Relaxed structures from a DFT study of these cases:
- ZrCl4 adsorbed on a full inhibitor layer of butanethiol (bound by BuSH → C4H9* + S* + ½ H2; 2.7 per nm²) on bare W(110)
- the reaction ZrCl4 → ZrCl3* + Cl* at a full inhibitor layer of butanethiol (bound by BuSH → C4H9* + S* + ½ H2; 2.7 per nm²) on bare W(110)
- the reaction [S]* + ZrCl4 → Cl* + [S]ZrCl3* at a full inhibitor layer of butanethiol (bound by BuSH → C4H9* + S* + ½ H2; 2.7 per nm²) on bare W(110)
- ZrCl4 adsorbed on a full inhibitor layer of butanethiol (bound by BuSH → C4H9* + S* + ½ H2; 2.7 per nm²), less one molecule per cell, on bare W(110)
- the reaction ZrCl4 → ZrCl3* + Cl* at a full inhibitor layer of butanethiol (bound by BuSH → C4H9* + S* + ½ H2; 2.7 per nm²), less one molecule per cell, on bare W(110)

They can include metastable forms and reference structures, such as a clean host or a free molecule. Learned potentials proposed many of the starting structures, and made any amorphous part.

A slab (C16Cl4H36S4W84Zr), relaxed in r2SCAN+rVV10 with the first 42 atoms held:
145
Lattice="12.9382 0 0 -5.9863 11.47 0 0 0 27.5" pbc="T T F"
W 3.862 0.273 6
W 11.586 0.819 6
W 6.373 1.365 6
W 1.159 1.912 6
W 8.883 2.458 6
W 3.669 3.004 6
W -1.545 3.55 6
W 6.179 4.096 6
W 0.965 4.643 6
W 8.69 5.189 6
W 3.476 5.735 6
W -1.738 6.281 6
W 5.986 6.827 6
W 0.772 7.374 6
W 8.497 7.92 6
W 3.283 8.466 6
W -1.931 9.012 6
W 5.793 9.558 6
W 0.579 10.104 6
W -4.635 10.651 6
W 3.09 11.197 6
W 0 0 8.235
W 7.724 0.546 8.235
W 2.51 1.092 8.235
W 10.235 1.639 8.235
W 5.021 2.185 8.235
W -0.193 2.731 8.235
W 7.531 3.277 8.235
W 2.317 3.823 8.235
W 10.042 4.37 8.235
W 4.828 4.916 8.235
W -0.386 5.462 8.235
W 7.338 6.008 8.235
W 2.124 6.554 8.235
W -3.09 7.101 8.235
W 4.635 7.647 8.235
W -0.579 8.193 8.235
W 7.145 8.739 8.235
W 1.931 9.285 8.235
W -3.283 9.832 8.235
W 4.441 10.378 8.235
W -0.772 10.924 8.235
W -1.542 3.546 10.446
W 0.986 4.638 10.447
W 3.875 0.264 10.469
W 11.581 0.83 10.468
W 6.369 1.358 10.461
W 1.171 1.911 10.479
W 8.896 2.465 10.481
W 3.689 3.012 10.48
W 6.182 4.108 10.492
W 8.707 5.182 10.482
W 3.477 5.751 10.487
W -1.746 6.274 10.47
W 5.971 6.825 10.501
W 0.767 7.373 10.479
W 8.464 7.929 10.478
W 3.263 8.462 10.451
W -1.934 9.01 10.486
W 5.788 9.554 10.474
W 0.567 10.101 10.451
W -4.637 10.656 10.478
W 3.087 11.197 10.465
W 7.805 0.497 12.625
W 2.533 1.117 12.61
W -0.207 2.74 12.636
W 7.507 3.187 12.606
W 2.351 3.873 12.632
W -0.366 5.44 12.589
W -3.135 7.179 12.628
W 1.901 9.231 12.612
W 4.439 10.404 12.617
W -0.769 10.914 12.632
W 6.952 11.44 12.649
W 10.279 1.653 12.707
W 5.087 2.129 12.721
W 10.041 4.412 12.727
W 4.805 4.817 12.708
W 7.391 5.996 12.727
W 2.11 6.559 12.734
W 4.591 7.693 12.696
W -0.629 8.21 12.665
W 7.149 8.75 12.689
W -3.346 9.846 12.768
C 9.493 0.337 14.389
S 1.47 2.421 14.379
S -1.652 6.415 14.352
S 6.216 7.27 14.436
S 8.286 4.413 14.489
C 2.623 7.935 14.487
C -5.031 10.16 14.452
C 5.001 0.854 14.62
H 10.612 2.289 14.581
H -2.741 10.183 14.611
H -5.564 11.147 14.641
H -0.928 11.175 14.606
H 8.415 0.181 14.676
H 1.694 5.915 14.666
H 2.156 8.962 14.653
H 3.997 10.829 14.687
H 3.63 8.046 14.922
H 7.26 9.438 14.97
H 4.003 0.973 15.064
C 10.073 1.47 15.214
H 6.977 1.564 15.224
Cl 4.874 4.45 15.214
C -3.721 10.196 15.234
C 1.82 6.905 15.258
H 0.79 7.247 15.382
H -3.742 8.109 15.648
C 6.042 1.232 15.692
H 9.259 2.056 15.651
H -3.608 11.165 15.729
H 11.943 0.592 15.766
H 0.611 10.66 16.089
H 5.674 2.095 16.248
C -3.583 9.036 16.207
H -1.419 9 16.165
C 11.116 1.11 16.261
H -0.889 3.065 16.281
H 1.813 4.403 16.541
Zr 6.865 5.595 16.487
H 3.471 6.271 16.48
C 2.408 6.48 16.598
C 6.325 0.088 16.664
C -2.232 8.997 16.898
H -4.389 9.1 16.946
H 10.673 0.398 16.966
C 11.619 2.349 16.987
H 8.367 0.606 17.185
C 1.693 5.276 17.189
H -0.588 11.309 17.187
H 0.622 5.465 17.304
Cl 9.08 5.892 17.291
H 2.334 7.343 17.269
H 10.804 2.85 17.514
H -2.136 8.096 17.503
H -2.102 9.859 17.554
C 7.414 0.403 17.679
H -0.548 2.096 17.716
Cl 5.905 7.403 17.718
Cl 6.308 3.956 18.094
H 2.1 5.022 18.168
H 7.16 1.282 18.272
H 1.583 11.036 18.363

A slab (C16Cl4H36S4W84Zr), relaxed in r2SCAN+rVV10 with the first 42 atoms held:
145
Lattice="12.9382 0 0 -5.9863 11.47 0 0 0 27.5" pbc="T T F"
W 3.862 0.273 6
W 11.586 0.819 6
W 6.373 1.365 6
W 1.159 1.912 6
W 8.883 2.458 6
W 3.669 3.004 6
W -1.545 3.55 6
W 6.179 4.096 6
W 0.965 4.643 6
W 8.69 5.189 6
W 3.476 5.735 6
W -1.738 6.281 6
W 5.986 6.827 6
W 0.772 7.374 6
W 8.497 7.92 6
W 3.283 8.466 6
W -1.931 9.012 6
W 5.793 9.558 6
W 0.579 10.104 6
W -4.635 10.651 6
W 3.09 11.197 6
W 0 0 8.235
W 7.724 0.546 8.235
W 2.51 1.092 8.235
W 10.235 1.639 8.235
W 5.021 2.185 8.235
W -0.193 2.731 8.235
W 7.531 3.277 8.235
W 2.317 3.823 8.235
W 10.042 4.37 8.235
W 4.828 4.916 8.235
W -0.386 5.462 8.235
W 7.338 6.008 8.235
W 2.124 6.554 8.235
W -3.09 7.101 8.235
W 4.635 7.647 8.235
W -0.579 8.193 8.235
W 7.145 8.739 8.235
W 1.931 9.285 8.235
W -3.283 9.832 8.235
W 4.441 10.378 8.235
W -0.772 10.924 8.235
W -1.547 3.548 10.446
W 0.986 4.635 10.448
W 8.462 7.912 10.45
W 3.88 0.276 10.457
W 11.582 0.832 10.471
W 6.367 1.356 10.463
W 1.167 1.908 10.484
W 8.892 2.464 10.483
W 3.69 3.003 10.487
W 6.182 4.109 10.495
W 8.706 5.182 10.488
W 3.482 5.755 10.489
W -1.742 6.272 10.474
W 5.981 6.833 10.503
W 0.766 7.372 10.48
W 3.264 8.46 10.453
W -1.937 9.009 10.482
W 5.787 9.551 10.487
W 0.57 10.097 10.452
W -4.64 10.655 10.479
W 3.087 11.198 10.463
W 7.781 0.499 12.624
W 2.529 1.083 12.642
W -0.221 2.738 12.639
W 7.502 3.187 12.604
W 2.345 3.859 12.62
W -0.362 5.441 12.599
W -3.161 7.198 12.618
W 1.895 9.226 12.616
W -3.292 9.845 12.611
W 4.405 10.423 12.601
W -0.775 10.914 12.646
W 10.265 1.657 12.715
W 5.074 2.117 12.733
W 10.038 4.42 12.715
W 4.801 4.81 12.693
W 7.359 6.039 12.736
W 2.125 6.546 12.725
W 4.584 7.697 12.719
W -0.618 8.201 12.673
W 6.966 11.433 12.667
W 7.153 8.821 12.774
S -1.697 6.398 14.335
C 9.451 0.371 14.4
S 1.442 2.439 14.378
C 2.779 7.875 14.434
S 8.291 4.445 14.465
S 6.229 7.321 14.466
C 4.8 0.758 14.61
H 10.59 2.304 14.594
H 1.646 5.944 14.625
H -1.194 11.077 14.59
H 8.361 0.237 14.66
H 2.229 8.848 14.659
C 7.266 10.186 14.656
H 3.936 10.866 14.716
H -5.834 11.319 14.659
H 3.802 8.09 14.805
H -3.509 10.354 14.916
H 3.77 0.894 14.978
C 9.998 1.52 15.225
Cl 4.86 4.334 15.195
C 2.18 6.754 15.263
H 6.407 9.866 15.256
H 6.599 1.732 15.407
C -4.408 10.005 15.485
H 9.167 2.126 15.595
H 0.881 10.72 15.631
H 2.984 6.184 15.732
H -4.251 8.946 15.692
C 5.776 1.097 15.761
H 0.344 7.747 15.776
H 11.812 0.624 15.938
C 10.969 1.184 16.346
H -0.972 3.102 16.335
C 1.14 7.19 16.285
H 0.129 5.278 16.367
Zr 6.81 5.557 16.42
C 0.372 11.307 16.407
H 5.25 1.689 16.516
H 1.351 0.377 16.582
H -0.445 10.665 16.752
C -4.469 10.784 16.8
C 11.458 2.444 17.045
Cl 8.765 6.76 17.004
H 1.627 7.892 16.971
H 10.46 0.519 17.053
C 0.571 6.006 17.051
H 8.122 0.78 17.248
H -2.362 11.062 17.178
H -5.356 10.433 17.342
H 10.624 3 17.481
C 7.304 0.128 17.561
H 1.355 5.5 17.619
H -0.208 6.321 17.747
Cl 5.192 6.704 17.747
C -3.232 10.619 17.665
H -0.775 2.207 17.843
Cl 7.135 3.681 17.826
H -3.018 9.563 17.849
H 1.75 10.678 17.961
H 6.786 0.639 18.375
H -3.354 11.112 18.63

A slab (C16H36S4W84), relaxed in r2SCAN+rVV10 with the first 42 atoms held:
140
Lattice="12.9382 0 0 -5.9863 11.47 0 0 0 25" pbc="T T F"
W 3.862 0.273 6
W 11.586 0.819 6
W 6.373 1.365 6
W 1.159 1.912 6
W 8.883 2.458 6
W 3.669 3.004 6
W -1.545 3.55 6
W 6.179 4.096 6
W 0.965 4.643 6
W 8.69 5.189 6
W 3.476 5.735 6
W -1.738 6.281 6
W 5.986 6.827 6
W 0.772 7.374 6
W 8.497 7.92 6
W 3.283 8.466 6
W -1.931 9.012 6
W 5.793 9.558 6
W 0.579 10.104 6
W -4.635 10.651 6
W 3.09 11.197 6
W 0 0 8.235
W 7.724 0.546 8.235
W 2.51 1.092 8.235
W 10.235 1.639 8.235
W 5.021 2.185 8.235
W -0.193 2.731 8.235
W 7.531 3.277 8.235
W 2.317 3.823 8.235
W 10.042 4.37 8.235
W 4.828 4.916 8.235
W -0.386 5.462 8.235
W 7.338 6.008 8.235
W 2.124 6.554 8.235
W -3.09 7.101 8.235
W 4.635 7.647 8.235
W -0.579 8.193 8.235
W 7.145 8.739 8.235
W 1.931 9.285 8.235
W -3.283 9.832 8.235
W 4.441 10.378 8.235
W -0.772 10.924 8.235
W -1.538 3.538 10.42
W 0.572 10.111 10.446
W 3.873 0.274 10.46
W 11.588 0.821 10.479
W 6.365 1.365 10.465
W 1.157 1.901 10.482
W 8.884 2.455 10.478
W 3.668 2.985 10.498
W 6.183 4.11 10.496
W 0.979 4.633 10.464
W 8.706 5.192 10.47
W 3.476 5.755 10.496
W -1.737 6.276 10.49
W 5.977 6.841 10.472
W 0.771 7.366 10.482
W 8.477 7.906 10.463
W 3.265 8.475 10.455
W -1.941 9 10.48
W 5.788 9.555 10.487
W -4.638 10.653 10.497
W 3.087 11.206 10.468
W 7.773 0.521 12.64
W -0.205 2.733 12.627
W 7.538 3.233 12.631
W 2.345 3.865 12.645
W 10.049 4.326 12.611
W -0.414 5.448 12.647
W 1.899 9.242 12.605
W -3.293 9.791 12.614
W 4.429 10.428 12.618
W -0.773 10.922 12.625
W 2.573 1.058 12.701
W 10.27 1.632 12.708
W 5.069 2.2 12.729
W 4.783 4.885 12.652
W 7.341 6.079 12.691
W 2.102 6.555 12.704
W -3.128 7.123 12.691
W 4.608 7.721 12.709
W -0.593 8.251 12.664
W 7.132 8.796 12.728
W -5.933 11.421 12.704
C 9.455 0.358 14.395
C 4.358 0.859 14.395
S 1.39 2.454 14.403
S 8.482 4.645 14.385
S 5.653 6.309 14.422
S -1.446 6.804 14.409
C 2.803 7.922 14.396
H 8.355 0.22 14.647
H 10.586 2.286 14.612
H 5.471 2.805 14.626
H 1.653 6.007 14.638
H 3.292 0.67 14.693
H 3.846 8.158 14.724
H 2.248 8.877 14.659
C 7.43 9.923 14.652
H 3.931 10.848 14.715
H -1.125 11.35 14.675
H -3.28 9.909 14.766
H 7.17 11.018 14.78
C 10.006 1.499 15.234
C 4.911 1.99 15.244
C 2.273 6.775 15.24
H 6.611 9.444 15.213
C -4.193 9.688 15.39
H 9.178 2.101 15.62
H 3.113 6.176 15.602
H -4.106 8.622 15.621
H 4.085 2.56 15.677
H 6.741 1.042 15.796
H 11.8 0.539 15.901
H 0.549 7.809 15.993
C 10.982 1.119 16.337
C 5.923 1.569 16.301
H -0.889 2.999 16.342
H 1.952 0.112 16.405
H 6.942 3.476 16.444
H 0.217 5.35 16.44
C 1.358 7.187 16.387
H -1.857 10.278 16.732
C -4.01 10.515 16.66
H 10.464 0.458 17.043
H 5.439 0.844 16.963
C 11.53 2.348 17.049
C 6.455 2.749 17.099
C 0.793 5.98 17.122
H 1.943 7.814 17.069
H -4.876 10.338 17.308
C -2.723 10.161 17.39
H 10.726 2.927 17.51
H 1.592 5.369 17.548
H 5.645 3.264 17.622
H -2.737 9.12 17.719
H -0.698 2.07 17.83
H 7.183 2.426 17.845
H 0.129 6.286 17.932
H -2.568 10.791 18.268

A slab (C16Cl4H36S4W84Zr), relaxed in r2SCAN+rVV10 with the first 42 atoms held:
145
Lattice="12.9382 0 0 -5.9863 11.47 0 0 0 27.5" pbc="T T F"
W 3.862 0.273 6
W 11.586 0.819 6
W 6.373 1.365 6
W 1.159 1.912 6
W 8.883 2.458 6
W 3.669 3.004 6
W -1.545 3.55 6
W 6.179 4.096 6
W 0.965 4.643 6
W 8.69 5.189 6
W 3.476 5.735 6
W -1.738 6.281 6
W 5.986 6.827 6
W 0.772 7.374 6
W 8.497 7.92 6
W 3.283 8.466 6
W -1.931 9.012 6
W 5.793 9.558 6
W 0.579 10.104 6
W -4.635 10.651 6
W 3.09 11.197 6
W 0 0 8.235
W 7.724 0.546 8.235
W 2.51 1.092 8.235
W 10.235 1.639 8.235
W 5.021 2.185 8.235
W -0.193 2.731 8.235
W 7.531 3.277 8.235
W 2.317 3.823 8.235
W 10.042 4.37 8.235
W 4.828 4.916 8.235
W -0.386 5.462 8.235
W 7.338 6.008 8.235
W 2.124 6.554 8.235
W -3.09 7.101 8.235
W 4.635 7.647 8.235
W -0.579 8.193 8.235
W 7.145 8.739 8.235
W 1.931 9.285 8.235
W -3.283 9.832 8.235
W 4.441 10.378 8.235
W -0.772 10.924 8.235
W -1.53 3.547 10.39
W 5.971 6.824 10.422
W 0.591 10.105 10.444
W 3.874 0.266 10.461
W 11.587 0.814 10.491
W 6.384 1.377 10.485
W 1.158 1.897 10.467
W 8.888 2.46 10.482
W 3.668 2.991 10.488
W 6.191 4.103 10.484
W 0.982 4.647 10.475
W 8.697 5.199 10.461
W 3.469 5.74 10.467
W -1.738 6.292 10.499
W 0.774 7.388 10.489
W 8.491 7.915 10.482
W 3.264 8.475 10.473
W -1.948 9.009 10.487
W 5.787 9.567 10.477
W -4.633 10.66 10.506
W 3.095 11.193 10.497
W 7.764 0.543 12.616
W -0.244 2.781 12.58
W 10.103 4.326 12.561
W 4.759 4.846 12.606
W 4.656 7.646 12.629
W -0.573 8.294 12.638
W 7.156 8.714 12.598
W -0.795 10.948 12.594
W 0.053 0.006 12.729
W 2.605 1.102 12.671
W 10.248 1.645 12.67
W 5.059 2.187 12.731
W 7.596 3.3 12.683
W 2.312 3.845 12.655
W -0.405 5.463 12.666
W 7.246 6.06 12.691
W 1.908 9.295 12.726
W -3.342 9.79 12.739
W 4.486 10.34 12.733
W 2.133 6.528 12.763
W -3.137 7.048 12.759
S 8.766 5.203 14.348
C 4.44 0.857 14.431
S 0.926 1.724 14.354
C 8.516 1.825 14.411
S 5.469 6.181 14.445
S -1.304 6.912 14.409
C -5.018 9.845 14.405
H -2.75 9.9 14.64
H 7.817 2.664 14.7
H 5.461 2.827 14.691
H 7.277 10.715 14.712
H -1.112 11.305 14.665
H 3.386 0.757 14.76
H 7.988 0.924 14.814
H 7.317 8.974 14.773
H 10.684 1.553 14.852
C 2.025 6.156 14.956
H 10.02 3.131 15.244
H 1.974 4.02 15.223
H 0.393 4.762 15.189
Cl 1.664 9.508 15.166
C -3.744 9.94 15.236
Cl 4.666 10.557 15.223
C 5.124 1.904 15.295
C 9.778 2.068 15.26
H 3.07 6.116 15.355
H 1.502 7.015 15.4
Zr 3.899 8.208 15.528
C 1.41 4.903 15.577
H 6.063 1.503 15.686
H -3.698 10.935 15.69
H -3.621 7.887 15.874
H 3.35 2.882 15.968
C -3.555 8.884 16.319
C 4.25 2.454 16.415
H -1.384 9.02 16.359
C 9.621 1.651 16.733
H 5.332 4.319 16.681
H 9.122 0.682 16.798
Cl 5.973 8.143 16.814
H 3.921 1.606 17.028
H 7.876 2.909 17.047
H -4.392 8.97 17.016
C -2.232 9.072 17.047
C 1.349 4.873 17.099
H 10.614 1.52 17.172
H -0.293 3.459 17.203
H 1.293 2.712 17.342
C 4.96 3.483 17.279
H 0.778 5.745 17.435
C 8.846 2.709 17.507
H 9.391 3.655 17.536
H 2.352 5 17.516
C 0.709 3.592 17.621
H -2.199 10.041 17.552
Cl 2.851 7.944 17.705
H 5.807 3.039 17.804
H -2.086 8.299 17.803
H 4.287 3.893 18.033
H 8.666 2.388 18.534
H 0.621 3.605 18.708

A slab (C16Cl4H36S4W84Zr), relaxed in r2SCAN+rVV10 with the first 42 atoms held:
145
Lattice="12.9382 0 0 -5.9863 11.47 0 0 0 27.5" pbc="T T F"
W 3.862 0.273 6
W 11.586 0.819 6
W 6.373 1.365 6
W 1.159 1.912 6
W 8.883 2.458 6
W 3.669 3.004 6
W -1.545 3.55 6
W 6.179 4.096 6
W 0.965 4.643 6
W 8.69 5.189 6
W 3.476 5.735 6
W -1.738 6.281 6
W 5.986 6.827 6
W 0.772 7.374 6
W 8.497 7.92 6
W 3.283 8.466 6
W -1.931 9.012 6
W 5.793 9.558 6
W 0.579 10.104 6
W -4.635 10.651 6
W 3.09 11.197 6
W 0 0 8.235
W 7.724 0.546 8.235
W 2.51 1.092 8.235
W 10.235 1.639 8.235
W 5.021 2.185 8.235
W -0.193 2.731 8.235
W 7.531 3.277 8.235
W 2.317 3.823 8.235
W 10.042 4.37 8.235
W 4.828 4.916 8.235
W -0.386 5.462 8.235
W 7.338 6.008 8.235
W 2.124 6.554 8.235
W -3.09 7.101 8.235
W 4.635 7.647 8.235
W -0.579 8.193 8.235
W 7.145 8.739 8.235
W 1.931 9.285 8.235
W -3.283 9.832 8.235
W 4.441 10.378 8.235
W -0.772 10.924 8.235
W -1.533 3.545 10.389
W 5.972 6.823 10.419
W 3.867 0.269 10.461
W 11.584 0.808 10.49
W 6.378 1.365 10.506
W 1.15 1.895 10.464
W 8.884 2.454 10.486
W 3.667 2.992 10.488
W 6.191 4.099 10.482
W 0.983 4.647 10.478
W 8.7 5.198 10.452
W 3.468 5.733 10.469
W -1.736 6.294 10.503
W 0.768 7.375 10.475
W 8.493 7.916 10.476
W 3.267 8.466 10.452
W -1.948 9.014 10.498
W 5.786 9.57 10.477
W 0.587 10.112 10.462
W -4.634 10.659 10.511
W 3.091 11.201 10.5
W -0.248 2.786 12.572
W 2.315 3.848 12.642
W 10.103 4.319 12.555
W 4.772 4.854 12.618
W 4.651 7.646 12.608
W 7.165 8.726 12.594
W 1.91 9.235 12.625
W 0.036 0 12.735
W 7.79 0.588 12.669
W 2.599 1.092 12.661
W 10.235 1.618 12.686
W 5.053 2.199 12.725
W 7.601 3.291 12.688
W -0.396 5.454 12.673
W 7.272 6.054 12.652
W -0.582 8.23 12.651
W -3.328 9.784 12.745
W -0.82 10.917 12.672
W 2.131 6.544 12.799
W -3.124 7.044 12.76
W 4.477 10.321 12.755
S 0.904 1.729 14.347
S 8.781 5.228 14.336
S 5.552 6.263 14.405
S -1.303 6.893 14.445
C -5.086 9.847 14.426
C 4.31 0.946 14.455
C 8.581 1.906 14.535
Cl 0.949 10.575 14.482
H 5.529 2.832 14.622
H -2.826 9.827 14.714
H 7.215 10.721 14.733
H 3.244 0.971 14.768
H 10.773 1.552 14.784
H 7.955 2.81 14.766
H 7.229 8.986 14.78
H -1.382 11.391 14.77
C 2.123 6.129 15.036
H 8.072 1.122 15.1
H 10.232 3.191 15.149
C 9.932 2.146 15.237
C 5.103 1.965 15.259
H 1.877 4.001 15.28
Zr 3.491 8.176 15.295
C -3.823 9.911 15.28
Cl 4.567 10.44 15.278
H 0.381 4.886 15.358
H 3.167 6.011 15.422
H 1.639 6.982 15.563
H 6.003 1.49 15.656
C 1.428 4.925 15.675
H -3.753 10.902 15.74
H 3.523 3.244 15.916
H -3.779 7.849 15.879
C 4.333 2.669 16.369
C -3.735 8.833 16.356
H 5.729 4.32 16.58
H -1.573 8.901 16.567
C 9.918 1.794 16.734
H 9.44 0.824 16.885
Cl 1.835 8.999 16.908
H 3.867 1.905 17.002
H -4.626 8.917 16.988
H 10.951 1.692 17.08
H 8.184 3.027 17.179
C 5.23 3.571 17.202
C 1.496 4.907 17.198
Cl 4.917 7.626 17.195
C -2.469 8.974 17.188
H 1.273 2.759 17.432
H 9.723 3.835 17.449
C 9.206 2.876 17.534
H -0.246 3.649 17.472
H 2.542 4.947 17.521
H 1.03 5.823 17.577
H 5.996 2.987 17.717
H -2.445 9.938 17.704
C 0.803 3.682 17.78
H -2.407 8.192 17.945
H 4.661 4.111 17.959
H 9.154 2.61 18.591
H 0.831 3.685 18.871

A slab (C16Cl4H36S4W84Zr), relaxed in r2SCAN+rVV10 with the first 42 atoms held:
145
Lattice="12.9382 0 0 -5.9863 11.47 0 0 0 27.5" pbc="T T F"
W 3.862 0.273 6
W 11.586 0.819 6
W 6.373 1.365 6
W 1.159 1.912 6
W 8.883 2.458 6
W 3.669 3.004 6
W -1.545 3.55 6
W 6.179 4.096 6
W 0.965 4.643 6
W 8.69 5.189 6
W 3.476 5.735 6
W -1.738 6.281 6
W 5.986 6.827 6
W 0.772 7.374 6
W 8.497 7.92 6
W 3.283 8.466 6
W -1.931 9.012 6
W 5.793 9.558 6
W 0.579 10.104 6
W -4.635 10.651 6
W 3.09 11.197 6
W 0 0 8.235
W 7.724 0.546 8.235
W 2.51 1.092 8.235
W 10.235 1.639 8.235
W 5.021 2.185 8.235
W -0.193 2.731 8.235
W 7.531 3.277 8.235
W 2.317 3.823 8.235
W 10.042 4.37 8.235
W 4.828 4.916 8.235
W -0.386 5.462 8.235
W 7.338 6.008 8.235
W 2.124 6.554 8.235
W -3.09 7.101 8.235
W 4.635 7.647 8.235
W -0.579 8.193 8.235
W 7.145 8.739 8.235
W 1.931 9.285 8.235
W -3.283 9.832 8.235
W 4.441 10.378 8.235
W -0.772 10.924 8.235
W -1.541 3.551 10.384
W 5.97 6.827 10.423
W 3.273 8.471 10.449
W 3.872 0.257 10.459
W 11.587 0.817 10.489
W 6.39 1.363 10.499
W 1.165 1.906 10.468
W 8.88 2.454 10.485
W 3.671 2.979 10.475
W 6.189 4.104 10.472
W 0.974 4.632 10.474
W 8.691 5.2 10.459
W 3.457 5.721 10.482
W -1.743 6.297 10.499
W 0.771 7.373 10.476
W 8.489 7.92 10.482
W -1.944 9.016 10.5
W 5.788 9.573 10.483
W 0.593 10.108 10.469
W -4.631 10.668 10.519
W 3.098 11.198 10.5
W -0.27 2.808 12.563
W 10.081 4.324 12.553
W 4.794 4.831 12.605
W 4.661 7.639 12.635
W -0.572 8.232 12.646
W 7.159 8.738 12.604
W 1.93 9.228 12.627
W 0.057 0.033 12.739
W 7.788 0.572 12.68
W 2.624 1.112 12.666
W 10.232 1.636 12.673
W 5.049 2.2 12.661
W 7.568 3.272 12.71
W -0.444 5.467 12.654
W 7.257 6.065 12.679
W 2.137 6.532 12.679
W 4.481 10.348 12.736
W -0.803 10.937 12.685
W 2.275 3.866 12.769
W -3.141 7.062 12.761
W -3.322 9.786 12.75
S 0.982 1.859 14.338
S 8.792 5.254 14.337
S -1.304 6.899 14.436
C -5.047 9.897 14.406
C 4.344 1.033 14.452
C 8.513 1.935 14.526
S 5.521 6.186 14.452
H 2.279 6.271 14.649
Cl 0.995 10.503 14.569
H 3.246 0.899 14.659
H 7.855 2.829 14.745
C 2.226 5.115 14.685
H -2.787 9.871 14.698
H 7.256 10.777 14.719
H -1.319 11.454 14.701
H 7.261 9.033 14.757
H 10.702 1.638 14.865
H 7.985 1.157 15.087
H 3.21 4.936 15.137
H 10.115 3.254 15.197
C 9.833 2.205 15.282
H 0.296 4.297 15.323
Zr 4.072 8.241 15.349
C -3.789 9.935 15.269
Cl 4.546 10.617 15.279
H 4.439 2.907 15.543
C 4.849 1.896 15.631
H 5.937 1.999 15.578
C 1.149 4.837 15.748
H -3.715 10.916 15.748
H -3.766 7.86 15.819
H 0.742 5.784 16.114
C -3.707 8.831 16.319
H -1.543 8.915 16.533
H 2.239 3.175 16.569
Cl 2.054 8.061 16.614
C 9.734 1.872 16.78
H 9.254 0.899 16.915
C 1.708 4.061 16.934
H 3.38 1.174 17.029
C 4.469 1.301 16.988
H -4.593 8.909 16.955
H 4.904 0.298 17.071
H 7.968 3.103 17.1
H 10.743 1.782 17.193
Cl 5.665 8.088 17.157
C -2.441 8.933 17.157
H -0.103 2.985 17.415
H 2.453 4.685 17.443
C 8.965 2.956 17.524
H 9.486 3.914 17.467
H -2.432 9.857 17.739
C 0.619 3.641 17.91
H -2.37 8.098 17.855
C 4.931 2.172 18.147
H 4.508 3.176 18.074
H 6.019 2.269 18.153
H 0.075 4.511 18.284
H 8.843 2.697 18.576
H 1.027 3.105 18.768
H 4.63 1.748 19.106
